Relaxed surfaces of Au2Ta4N3 (P63/mmc)

Miller indices refer to the conventional cell with roughly a = 2.9 Å, c = 31.1 Å. A slab's termination, or an adsorbate's site, needn't be the most stable one. Unless it was free, the lattice is the bulk crystal's, which may come from another functional.

A (0001) slab with Au2 beyond the crystal's formula (Au6N6Ta8), relaxed in PBEsol:
20
Lattice="2.9208 0 0 -1.4604 2.5295 0 0 0 48.6123" pbc="T T F"
Au 0 1.686 7.538
Au 1.46 0.843 9.868
Ta 0 0 12.155
N 0 1.686 13.616
Ta 0 0 15.035
N 0 1.686 16.474
Ta 0 0 17.915
N 0 1.686 19.329
Ta 0 0 20.789
Au 1.46 0.843 23.114
Au 0 1.686 25.498
Ta 0 0 27.823
N 1.46 0.843 29.283
Ta 0 0 30.698
N 1.46 0.843 32.139
Ta 0 0 33.578
N 1.46 0.843 34.996
Ta 0 0 36.457
Au 0 1.686 38.744
Au 1.46 0.843 41.075
